Relaxed crystal structures

Mn2RuSn3 (Cmmm), relaxed in r2SCAN:
{"group": "Cmmm", "cell": {"a": 5.438, "b": 9.543, "c": 4.598}, "sites": [["Mn", "4e", 0.25, 0.25, 0], ["Ru", "2a", 0, 0, 0], ["Sn", "2b", 0.5, 0, 0], ["Sn", "4j", 0, 0.1629, 0.5]]}

Tc2FeSn3 (Cmmm), relaxed in r2SCAN:
{"group": "Cmmm", "cell": {"a": 5.715, "b": 9.25, "c": 4.51}, "sites": [["Tc", "4e", 0.25, 0.25, 0], ["Fe", "2a", 0, 0, 0], ["Sn", "2b", 0.5, 0, 0], ["Sn", "4j", 0, 0.1732, 0.5]]}

Tc2FeGe3 (Cmmm), relaxed in r2SCAN:
{"group": "Cmmm", "cell": {"a": 5.495, "b": 8.775, "c": 4.113}, "sites": [["Tc", "4e", 0.25, 0.25, 0], ["Fe", "2a", 0, 0, 0], ["Ge", "2b", 0.5, 0, 0], ["Ge", "4j", 0, 0.1686, 0.5]]}
